Relaxed structures from a DFT study of Ti on Ru's site at the basal ⟨a⟩ edge dislocation in Ru (P63/mmc)

They can include metastable forms and reference structures, such as a clean host or a free molecule. Learned potentials proposed many of the starting structures, and made any amorphous part.

The defect in the dipole's cell (Ru743Ti), relaxed in PBEsol with the first 500 atoms held:
744
Lattice="41.8698 0 0 0.0729 25.5336 2.3305 0 0 9.3219" pbc="T T T"
Ru 9.901 5.577 0.554
Ru 4.471 1.298 0.74
Ru 15.733 1.311 0.733
Ru 7.262 1.406 0.698
Ru 10.095 1.443 0.69
Ru 12.938 1.419 0.696
Ru 4.173 5.471 0.749
Ru 16.022 5.474 0.738
Ru 7.103 5.578 0.681
Ru 13.245 5.621 0.669
Ru 26.88 0.746 0.822
Ru 29.653 0.678 0.839
Ru 32.44 0.684 0.839
Ru 35.215 0.752 0.82
Ru 24.102 0.865 0.804
Ru 37.989 0.869 0.803
Ru 21.319 1.009 0.784
Ru 40.768 1.008 0.784
Ru 1.676 1.15 0.764
Ru 18.534 1.159 0.763
Ru 29.698 4.915 0.788
Ru 32.416 4.92 0.789
Ru 26.981 4.971 0.786
Ru 35.134 4.976 0.785
Ru 24.264 5.072 0.781
Ru 37.849 5.077 0.781
Ru 21.541 5.201 0.775
Ru 40.57 5.202 0.775
Ru 1.43 5.335 0.768
Ru 18.815 5.339 0.767
Ru 8.628 3.496 1.405
Ru 11.547 3.532 1.365
Ru 0.19 3.17 1.537
Ru 20.036 3.173 1.536
Ru 2.963 3.311 1.514
Ru 17.249 3.324 1.504
Ru 5.788 3.47 1.456
Ru 14.428 3.473 1.461
Ru 36.436 7.144 1.549
Ru 38.963 11.541 1.546
Ru 28.304 2.821 1.577
Ru 31.051 2.791 1.58
Ru 33.801 2.825 1.576
Ru 25.554 2.906 1.566
Ru 36.548 2.911 1.566
Ru 22.799 3.031 1.552
Ru 39.3 3.033 1.553
Ru 39.115 7.257 1.551
Ru 20.35 7.39 1.56
Ru 41.782 7.389 1.557
Ru 2.553 7.53 1.575
Ru 17.712 7.539 1.58
Ru 5.15 7.698 1.622
Ru 15.136 7.723 1.636
Ru 41.578 11.687 1.561
Ru 2.316 11.837 1.58
Ru 17.971 11.848 1.583
Ru 4.92 11.984 1.602
Ru 15.368 11.998 1.605
Ru 7.533 12.089 1.621
Ru 10.146 12.115 1.636
Ru 12.755 12.094 1.623
Ru 41.43 16 1.55
Ru 2.19 16.139 1.56
Ru 4.835 16.262 1.568
Ru 7.493 16.35 1.574
Ru 15.468 16.273 1.569
Ru 10.153 16.38 1.577
Ru 12.812 16.356 1.575
Ru 7.663 7.888 1.708
Ru 12.62 7.874 1.74
Ru 10.159 7.818 1.769
Ru 11.422 5.6 2.842
Ru 8.68 5.588 2.918
Ru 8.665 1.425 3.028
Ru 11.523 1.447 3.008
Ru 14.332 1.374 3.049
Ru 5.598 5.536 3.048
Ru 25.491 0.802 3.143
Ru 36.601 0.806 3.144
Ru 22.711 0.936 3.125
Ru 39.378 0.937 3.123
Ru 0.287 1.079 3.105
Ru 19.927 1.083 3.104
Ru 3.072 1.224 3.084
Ru 17.135 1.235 3.081
Ru 5.876 1.366 3.051
Ru 31.057 4.91 3.119
Ru 33.775 4.941 3.117
Ru 25.622 5.018 3.114
Ru 36.492 5.023 3.114
Ru 22.904 5.135 3.109
Ru 39.209 5.138 3.109
Ru 0.062 5.268 3.103
Ru 20.179 5.269 3.102
Ru 2.804 5.402 3.094
Ru 17.424 5.408 3.087
Ru 14.637 5.551 3.055
Ru 39.031 9.393 3.096
Ru 41.662 9.532 3.106
Ru 2.405 9.682 3.123
Ru 17.877 9.694 3.126
Ru 41.514 13.845 3.095
Ru 2.259 13.991 3.11
Ru 4.883 14.128 3.126
Ru 15.413 14.139 3.127
Ru 7.516 14.218 3.138
Ru 12.781 14.225 3.141
Ru 10.149 14.255 3.145
Ru 41.309 18.143 3.099
Ru 2.106 18.274 3.105
Ru 18.208 18.285 3.106
Ru 4.784 18.389 3.108
Ru 15.529 18.399 3.109
Ru 7.47 18.469 3.11
Ru 10.157 18.503 3.111
Ru 12.845 18.476 3.11
Ru 38.25 22.219 3.148
Ru 41.029 22.362 3.119
Ru 1.918 22.499 3.104
Ru 18.419 22.509 3.104
Ru 4.67 22.621 3.091
Ru 15.664 22.633 3.09
Ru 7.418 22.709 3.08
Ru 10.166 22.745 3.076
Ru 12.916 22.717 3.08
Ru 28.269 0.706 3.165
Ru 31.045 0.668 3.172
Ru 33.83 0.711 3.159
Ru 4.992 9.849 3.151
Ru 15.295 9.866 3.158
Ru 7.577 9.971 3.202
Ru 10.145 9.992 3.228
Ru 12.716 9.982 3.209
Ru 10.095 3.496 3.707
Ru 12.965 3.523 3.729
Ru 4.374 3.387 3.818
Ru 15.847 3.402 3.819
Ru 7.219 3.535 3.766
Ru 6.004 24.78 3.836
Ru 14.339 24.794 3.835
Ru 8.776 24.852 3.818
Ru 11.563 24.857 3.816
Ru 29.679 2.797 3.911
Ru 32.426 2.8 3.909
Ru 26.929 2.857 3.902
Ru 35.174 2.863 3.902
Ru 24.178 2.965 3.89
Ru 37.924 2.969 3.89
Ru 21.42 3.101 3.875
Ru 40.679 3.101 3.876
Ru 1.574 3.241 3.858
Ru 18.645 3.248 3.851
Ru 35.094 7.098 3.878
Ru 37.776 7.198 3.88
Ru 21.679 7.32 3.885
Ru 40.451 7.322 3.884
Ru 1.236 7.458 3.894
Ru 19.028 7.463 3.896
Ru 3.858 7.61 3.922
Ru 16.419 7.627 3.931
Ru 40.271 11.614 3.884
Ru 1.012 11.762 3.901
Ru 3.618 11.914 3.922
Ru 16.671 11.926 3.925
Ru 6.225 12.043 3.942
Ru 14.065 12.057 3.946
Ru 40.121 15.926 3.873
Ru 0.873 16.07 3.886
Ru 3.511 16.205 3.895
Ru 16.792 16.215 3.895
Ru 6.163 16.311 3.901
Ru 14.141 16.321 3.902
Ru 8.823 16.374 3.906
Ru 11.482 16.376 3.906
Ru 39.795 20.197 3.889
Ru 0.649 20.329 3.881
Ru 3.369 20.455 3.876
Ru 16.955 20.466 3.876
Ru 6.086 20.557 3.871
Ru 8.803 20.618 3.868
Ru 11.521 20.618 3.868
Ru 14.239 20.567 3.871
Ru 36.747 24.236 3.919
Ru 39.541 24.381 3.892
Ru 0.451 24.524 3.873
Ru 19.899 24.53 3.872
Ru 3.228 24.663 3.855
Ru 17.116 24.674 3.852
Ru 6.408 7.809 3.983
Ru 13.884 7.835 4.021
Ru 8.841 12.116 3.961
Ru 11.449 12.112 3.962
Ru 8.9 7.882 4.086
Ru 11.399 7.853 4.086
Ru 10.269 5.571 5.209
Ru 13.051 5.58 5.301
Ru 21.319 1.009 5.445
Ru 40.768 1.008 5.445
Ru 1.677 1.151 5.426
Ru 18.533 1.158 5.423
Ru 4.471 1.296 5.399
Ru 15.732 1.314 5.398
Ru 7.263 1.408 5.362
Ru 10.099 1.441 5.35
Ru 12.938 1.415 5.354
Ru 29.699 4.918 5.45
Ru 32.417 4.917 5.449
Ru 26.981 4.971 5.446
Ru 35.133 4.976 5.447
Ru 24.264 5.072 5.442
Ru 37.85 5.078 5.442
Ru 21.542 5.2 5.436
Ru 40.57 5.203 5.437
Ru 1.424 5.335 5.429
Ru 18.805 5.34 5.428
Ru 4.2 5.466 5.408
Ru 16.055 5.485 5.403
Ru 6.974 5.611 5.356
Ru 37.711 9.328 5.423
Ru 40.349 9.462 5.431
Ru 1.101 9.605 5.444
Ru 19.177 9.613 5.447
Ru 40.21 13.77 5.416
Ru 0.951 13.918 5.433
Ru 3.57 14.062 5.449
Ru 39.986 18.074 5.423
Ru 0.77 18.21 5.434
Ru 3.444 18.335 5.437
Ru 16.87 18.346 5.438
Ru 6.126 18.435 5.439
Ru 14.188 18.442 5.44
Ru 8.813 18.493 5.441
Ru 11.502 18.498 5.441
Ru 0.54 22.431 5.442
Ru 19.799 22.439 5.442
Ru 3.295 22.563 5.428
Ru 17.041 22.574 5.428
Ru 6.044 22.671 5.416
Ru 8.793 22.734 5.408
Ru 11.54 22.739 5.406
Ru 14.29 22.681 5.415
Ru 26.879 0.745 5.482
Ru 29.655 0.68 5.501
Ru 32.442 0.682 5.499
Ru 35.215 0.753 5.481
Ru 24.102 0.865 5.465
Ru 37.99 0.869 5.463
Ru 3.703 9.761 5.466
Ru 16.585 9.782 5.469
Ru 6.28 9.925 5.505
Ru 14.003 9.938 5.516
Ru 16.725 14.076 5.45
Ru 6.198 14.183 5.463
Ru 8.833 14.246 5.474
Ru 14.098 14.19 5.466
Ru 11.465 14.251 5.474
Ru 39.644 22.291 5.46
Ru 8.864 9.995 5.552
Ru 11.425 9.997 5.553
Ru 8.654 3.524 6.037
Ru 5.778 3.46 6.131
Ru 11.563 3.492 6.06
Ru 14.411 3.491 6.104
Ru 10.173 24.868 6.145
Ru 28.303 2.821 6.237
Ru 31.052 2.791 6.241
Ru 33.8 2.825 6.238
Ru 25.555 2.905 6.227
Ru 36.549 2.911 6.227
Ru 22.8 3.03 6.213
Ru 39.301 3.033 6.214
Ru 0.189 3.17 6.199
Ru 20.034 3.174 6.195
Ru 2.968 3.313 6.171
Ru 17.253 3.323 6.17
Ru 36.436 7.144 6.209
Ru 39.115 7.258 6.212
Ru 20.35 7.39 6.219
Ru 41.782 7.389 6.219
Ru 2.556 7.528 6.234
Ru 17.717 7.541 6.242
Ru 38.963 11.541 6.207
Ru 41.578 11.687 6.222
Ru 2.316 11.837 6.241
Ru 17.971 11.849 6.244
Ru 41.43 15.999 6.211
Ru 2.19 16.139 6.221
Ru 4.835 16.262 6.229
Ru 7.493 16.349 6.235
Ru 15.468 16.273 6.23
Ru 10.152 16.38 6.238
Ru 12.812 16.356 6.235
Ru 38.414 20.13 6.224
Ru 41.158 20.264 6.215
Ru 2.01 20.394 6.209
Ru 18.316 20.404 6.209
Ru 4.727 20.509 6.204
Ru 15.597 20.52 6.204
Ru 7.445 20.594 6.2
Ru 10.162 20.626 6.198
Ru 12.879 20.6 6.2
Ru 38.146 24.308 6.234
Ru 21.291 24.456 6.213
Ru 40.931 24.453 6.213
Ru 1.84 24.595 6.194
Ru 18.507 24.604 6.193
Ru 4.617 24.726 6.174
Ru 15.727 24.736 6.174
Ru 7.388 24.823 6.159
Ru 12.949 24.831 6.153
Ru 5.148 7.696 6.282
Ru 15.139 7.734 6.302
Ru 4.92 11.984 6.263
Ru 15.369 11.998 6.266
Ru 7.533 12.088 6.28
Ru 10.145 12.115 6.297
Ru 12.755 12.094 6.286
Ru 35.341 24.166 6.268
Ru 10.139 7.82 6.431
Ru 7.669 7.877 6.381
Ru 12.633 7.89 6.387
Ru 8.727 5.606 7.514
Ru 11.46 5.591 7.553
Ru 3.073 1.223 7.745
Ru 17.135 1.237 7.741
Ru 5.872 1.363 7.715
Ru 8.673 1.441 7.674
Ru 11.529 1.432 7.689
Ru 14.325 1.382 7.705
Ru 5.578 5.539 7.727
Ru 14.614 5.551 7.693
Ru 7.418 22.709 7.742
Ru 10.167 22.744 7.737
Ru 12.915 22.716 7.74
Ru 28.265 0.705 7.822
Ru 31.051 0.667 7.833
Ru 33.826 0.711 7.824
Ru 25.493 0.8 7.807
Ru 36.601 0.808 7.803
Ru 22.712 0.935 7.785
Ru 39.378 0.937 7.785
Ru 0.286 1.079 7.766
Ru 19.926 1.083 7.765
Ru 31.057 4.91 7.78
Ru 33.775 4.941 7.779
Ru 25.622 5.018 7.775
Ru 36.492 5.023 7.775
Ru 22.904 5.135 7.77
Ru 39.209 5.138 7.77
Ru 0.06 5.268 7.764
Ru 20.178 5.269 7.763
Ru 2.807 5.401 7.752
Ru 17.427 5.41 7.752
Ru 39.031 9.393 7.757
Ru 41.662 9.532 7.768
Ru 2.405 9.682 7.783
Ru 17.878 9.694 7.788
Ru 4.992 9.846 7.812
Ru 15.296 9.871 7.82
Ru 41.515 13.844 7.756
Ru 2.259 13.991 7.771
Ru 4.883 14.127 7.786
Ru 15.413 14.14 7.789
Ru 7.516 14.219 7.8
Ru 12.781 14.225 7.801
Ru 10.149 14.255 7.806
Ru 41.309 18.143 7.761
Ru 2.105 18.275 7.767
Ru 18.207 18.285 7.767
Ru 4.785 18.389 7.769
Ru 15.53 18.399 7.77
Ru 7.469 18.47 7.771
Ru 10.158 18.503 7.772
Ru 12.845 18.476 7.771
Ru 38.255 22.221 7.804
Ru 41.028 22.362 7.781
Ru 1.919 22.499 7.765
Ru 18.419 22.508 7.765
Ru 4.671 22.622 7.751
Ru 15.664 22.633 7.752
Ru 7.572 9.978 7.861
Ru 10.147 9.992 7.889
Ru 12.711 9.979 7.872
Ru 7.233 3.523 8.403
Ru 10.09 3.501 8.373
Ru 12.978 3.547 8.415
Ru 21.419 3.101 8.536
Ru 40.678 3.101 8.538
Ru 1.576 3.241 8.517
Ru 18.647 3.249 8.515
Ru 4.365 3.387 8.488
Ru 15.836 3.402 8.469
Ru 35.094 7.1 8.539
Ru 37.776 7.197 8.541
Ru 21.679 7.32 8.545
Ru 40.451 7.322 8.545
Ru 40.271 11.614 8.545
Ru 40.12 15.926 8.534
Ru 0.873 16.071 8.547
Ru 39.789 20.197 8.549
Ru 0.649 20.33 8.542
Ru 3.37 20.455 8.537
Ru 16.956 20.466 8.537
Ru 6.086 20.557 8.532
Ru 8.803 20.615 8.529
Ru 11.521 20.622 8.529
Ru 14.238 20.566 8.532
Ru 0.45 24.524 8.534
Ru 19.899 24.531 8.533
Ru 3.229 24.663 8.515
Ru 17.116 24.675 8.513
Ru 6.003 24.781 8.498
Ru 8.778 24.85 8.479
Ru 14.338 24.793 8.495
Ru 11.565 24.858 8.479
Ru 29.678 2.797 8.571
Ru 32.425 2.8 8.572
Ru 26.929 2.857 8.563
Ru 35.175 2.863 8.563
Ru 24.178 2.964 8.551
Ru 37.923 2.969 8.551
Ru 1.237 7.458 8.554
Ru 19.03 7.463 8.559
Ru 3.858 7.607 8.583
Ru 16.42 7.631 8.595
Ru 1.012 11.762 8.562
Ru 3.618 11.912 8.583
Ru 16.671 11.928 8.587
Ru 6.224 12.047 8.604
Ru 8.841 12.112 8.62
Ru 11.449 12.118 8.625
Ru 14.064 12.053 8.607
Ru 3.511 16.204 8.556
Ru 16.792 16.216 8.557
Ru 6.163 16.312 8.562
Ru 14.141 16.32 8.564
Ru 8.823 16.373 8.567
Ru 11.483 16.377 8.567
Ru 36.747 24.234 8.578
Ru 39.541 24.382 8.554
Ru 6.411 7.811 8.66
Ru 13.888 7.837 8.66
Ru 8.905 7.877 8.739
Ru 11.405 7.865 8.753
Ru 37.71 9.328 10.084
Ru 40.349 9.461 10.092
Ru 1.102 9.605 10.105
Ru 19.177 9.613 10.107
Ru 3.701 9.763 10.126
Ru 16.581 9.779 10.133
Ru 40.21 13.77 10.077
Ru 0.951 13.918 10.094
Ru 3.57 14.063 10.11
Ru 16.725 14.075 10.112
Ru 6.198 14.181 10.124
Ru 8.833 14.248 10.134
Ru 11.465 14.249 10.136
Ru 14.098 14.192 10.126
Ru 39.985 18.074 10.086
Ru 0.77 18.21 10.094
Ru 3.444 18.335 10.098
Ru 16.87 18.346 10.099
Ru 6.126 18.434 10.101
Ru 14.188 18.444 10.101
Ru 8.813 18.495 10.102
Ru 11.502 18.497 10.102
Ru 39.642 22.291 10.123
Ru 0.54 22.431 10.102
Ru 19.8 22.439 10.104
Ru 3.295 22.563 10.089
Ru 17.041 22.575 10.089
Ru 6.044 22.671 10.077
Ru 8.793 22.735 10.068
Ru 11.541 22.739 10.069
Ru 14.289 22.68 10.076
Ru 6.283 9.923 10.167
Ru 14.004 9.938 10.177
Ru 8.863 10.001 10.21
Ru 11.424 9.991 10.218
Ru 4.617 24.724 10.837
Ru 15.725 24.739 10.833
Ru 7.392 24.823 10.816
Ru 12.953 24.833 10.817
Ru 10.167 24.869 10.807
Ru 38.411 20.131 10.888
Ru 41.159 20.264 10.876
Ru 2.01 20.394 10.87
Ru 18.316 20.404 10.87
Ru 4.728 20.509 10.865
Ru 15.597 20.52 10.865
Ru 7.445 20.593 10.861
Ru 10.162 20.626 10.859
Ru 12.88 20.6 10.861
Ru 35.346 24.169 10.926
Ru 38.145 24.309 10.896
Ru 21.292 24.456 10.874
Ru 40.932 24.453 10.874
Ru 1.84 24.595 10.855
Ru 18.506 24.604 10.854
Ru 31.051 15.552 1.427
Ru 31.062 7.031 1.546
Ru 25.69 7.137 1.548
Ru 28.375 7.066 1.545
Ru 33.751 7.066 1.546
Ru 28.438 11.324 1.512
Ru 31.074 11.274 1.514
Ru 33.705 11.316 1.516
Ru 25.803 11.387 1.531
Ru 36.337 11.407 1.53
Ru 23.183 11.532 1.544
Ti 28.506 15.568 1.452
Ru 33.642 15.558 1.452
Ru 25.922 15.658 1.497
Ru 36.22 15.688 1.502
Ru 23.342 15.839 1.525
Ru 38.816 15.851 1.534
Ru 20.741 16.002 1.548
Ru 23.013 7.253 1.55
Ru 20.575 11.69 1.561
Ru 18.11 16.15 1.561
Ru 28.563 17.697 2.909
Ru 31.064 17.688 2.893
Ru 33.544 17.66 2.931
Ru 28.461 13.423 3.036
Ru 31.065 13.428 3.012
Ru 33.684 13.449 3.034
Ru 25.855 13.537 3.046
Ru 26.063 17.776 2.998
Ru 36.067 17.838 3.035
Ru 28.34 4.936 3.117
Ru 28.408 9.182 3.079
Ru 31.067 9.158 3.077
Ru 33.728 9.187 3.082
Ru 25.753 9.266 3.086
Ru 36.385 9.272 3.088
Ru 23.108 9.386 3.094
Ru 20.482 9.534 3.107
Ru 36.298 13.55 3.053
Ru 23.248 13.685 3.07
Ru 38.904 13.696 3.076
Ru 20.645 13.846 3.093
Ru 18.034 14.002 3.111
Ru 23.499 17.995 3.073
Ru 38.663 18.003 3.083
Ru 20.87 18.149 3.098
Ru 21.189 22.364 3.124
Ru 26.831 22.031 3.227
Ru 35.441 22.074 3.189
Ru 23.972 22.212 3.151
Ru 32.571 22.009 3.279
Ru 29.686 22.065 3.269
Ru 29.76 11.278 3.842
Ru 32.386 11.293 3.84
Ru 32.352 15.542 3.762
Ru 27.206 15.601 3.799
Ru 29.792 15.554 3.764
Ru 34.937 15.61 3.812
Ru 24.629 15.747 3.848
Ru 37.516 15.772 3.849
Ru 29.719 7.036 3.874
Ru 32.407 7.042 3.875
Ru 27.032 7.092 3.876
Ru 24.351 7.191 3.879
Ru 27.118 11.337 3.852
Ru 35.021 11.353 3.852
Ru 24.494 11.461 3.865
Ru 37.651 11.472 3.868
Ru 21.879 11.611 3.882
Ru 19.272 11.768 3.903
Ru 22.041 15.923 3.871
Ru 19.426 16.078 3.885
Ru 25.168 20.045 3.916
Ru 37.02 20.066 3.909
Ru 22.422 20.199 3.89
Ru 19.678 20.339 3.882
Ru 25.492 24.219 3.922
Ru 22.688 24.379 3.896
Ru 34.238 19.924 3.965
Ru 28.281 24.123 3.967
Ru 31.132 24.102 3.97
Ru 33.955 24.126 3.956
Ru 28.282 19.963 4.079
Ru 30.997 19.967 4.106
Ru 29.812 17.694 5.232
Ru 32.315 17.661 5.214
Ru 29.77 13.427 5.35
Ru 27.331 17.703 5.273
Ru 34.809 17.725 5.334
Ru 27.079 9.211 5.415
Ru 29.739 9.158 5.41
Ru 32.399 9.161 5.41
Ru 35.057 9.224 5.415
Ru 24.428 9.32 5.421
Ru 21.793 9.459 5.43
Ru 32.377 13.423 5.352
Ru 27.154 13.477 5.369
Ru 34.994 13.492 5.374
Ru 24.548 13.608 5.391
Ru 37.602 13.619 5.395
Ru 21.946 13.766 5.412
Ru 19.34 13.925 5.433
Ru 24.796 17.907 5.383
Ru 37.36 17.923 5.394
Ru 22.191 18.075 5.419
Ru 19.541 18.219 5.432
Ru 25.378 22.13 5.502
Ru 36.845 22.145 5.5
Ru 22.577 22.289 5.469
Ru 28.254 22.028 5.6
Ru 31.135 22.044 5.609
Ru 34.001 22.001 5.554
Ru 31.072 15.545 6.084
Ru 28.5 15.554 6.101
Ru 33.642 15.565 6.113
Ru 31.063 7.032 6.206
Ru 25.691 7.137 6.208
Ru 28.375 7.059 6.207
Ru 33.751 7.065 6.207
Ru 23.012 7.252 6.211
Ru 28.439 11.311 6.173
Ru 31.072 11.28 6.169
Ru 33.704 11.318 6.177
Ru 25.806 11.394 6.186
Ru 36.338 11.406 6.191
Ru 23.186 11.534 6.204
Ru 20.575 11.69 6.223
Ru 25.921 15.667 6.156
Ru 36.227 15.685 6.165
Ru 23.338 15.84 6.189
Ru 38.815 15.851 6.194
Ru 20.736 16.003 6.209
Ru 18.111 16.149 6.222
Ru 23.802 20.129 6.233
Ru 21.041 20.269 6.216
Ru 24.086 24.301 6.238
Ru 26.588 19.986 6.272
Ru 35.623 19.997 6.27
Ru 29.702 24.093 6.313
Ru 32.555 24.112 6.291
Ru 26.883 24.167 6.272
Ru 32.545 19.949 6.406
Ru 29.798 19.957 6.451
Ru 31.058 17.716 7.53
Ru 28.58 17.658 7.574
Ru 33.554 17.65 7.609
Ru 28.409 9.185 7.741
Ru 31.07 9.153 7.737
Ru 33.728 9.185 7.743
Ru 25.75 9.259 7.745
Ru 36.386 9.272 7.749
Ru 28.465 13.445 7.694
Ru 31.071 13.42 7.679
Ru 33.684 13.447 7.694
Ru 25.85 13.533 7.71
Ru 36.299 13.55 7.714
Ru 23.249 13.686 7.732
Ru 38.905 13.696 7.737
Ru 26.071 17.805 7.678
Ru 36.069 17.834 7.694
Ru 23.505 17.997 7.733
Ru 38.667 18.001 7.743
Ru 28.34 4.937 7.778
Ru 23.108 9.386 7.755
Ru 20.482 9.534 7.768
Ru 20.644 13.846 7.753
Ru 18.034 14.002 7.773
Ru 20.869 18.148 7.757
Ru 23.978 22.211 7.819
Ru 21.184 22.365 7.783
Ru 32.591 22.042 7.915
Ru 26.799 22.065 7.861
Ru 35.432 22.064 7.861
Ru 29.687 22.006 7.959
Ru 32.349 15.536 8.424
Ru 27.216 15.6 8.444
Ru 29.789 15.555 8.411
Ru 29.718 7.036 8.536
Ru 32.407 7.039 8.537
Ru 27.033 7.091 8.537
Ru 24.35 7.19 8.54
Ru 27.124 11.335 8.502
Ru 29.755 11.277 8.494
Ru 32.386 11.293 8.502
Ru 35.021 11.354 8.514
Ru 24.495 11.459 8.526
Ru 37.651 11.47 8.529
Ru 21.88 11.611 8.544
Ru 34.934 15.612 8.47
Ru 24.638 15.753 8.502
Ru 37.517 15.77 8.513
Ru 22.042 15.924 8.53
Ru 19.427 16.078 8.546
Ru 19.68 20.338 8.543
Ru 19.272 11.768 8.563
Ru 34.118 19.96 8.636
Ru 25.215 20.062 8.586
Ru 37.045 20.061 8.569
Ru 22.408 20.198 8.551
Ru 28.285 24.12 8.623
Ru 31.127 24.094 8.63
Ru 33.959 24.131 8.621
Ru 25.488 24.227 8.589
Ru 22.687 24.377 8.556
Ru 28.017 19.932 8.654
Ru 31.315 19.948 8.766
Ru 29.821 17.8 9.824
Ru 32.301 17.645 9.904
Ru 29.769 13.391 10.006
Ru 32.374 13.426 10.017
Ru 27.158 13.454 10.03
Ru 34.995 13.489 10.034
Ru 24.548 13.604 10.048
Ru 27.342 17.693 9.97
Ru 34.8 17.728 9.974
Ru 24.799 17.899 10.032
Ru 27.08 9.217 10.074
Ru 29.737 9.16 10.07
Ru 32.399 9.161 10.07
Ru 35.058 9.222 10.076
Ru 24.426 9.317 10.08
Ru 21.792 9.458 10.092
Ru 37.601 13.622 10.057
Ru 21.946 13.768 10.073
Ru 19.341 13.925 10.094
Ru 37.359 17.924 10.057
Ru 22.19 18.074 10.079
Ru 19.543 18.218 10.095
Ru 22.574 22.288 10.126
Ru 28.247 21.997 10.232
Ru 33.989 22.014 10.235
Ru 25.392 22.132 10.179
Ru 36.853 22.144 10.154
Ru 31.138 22.037 10.267
Ru 35.629 19.997 10.915
Ru 23.799 20.125 10.888
Ru 21.044 20.269 10.877
Ru 26.895 24.153 10.941
Ru 24.086 24.298 10.9
Ru 26.629 19.985 10.956
Ru 29.694 24.107 10.951
Ru 32.549 24.097 10.966
Ru 32.551 19.936 11.098
Ru 29.745 19.963 11.118
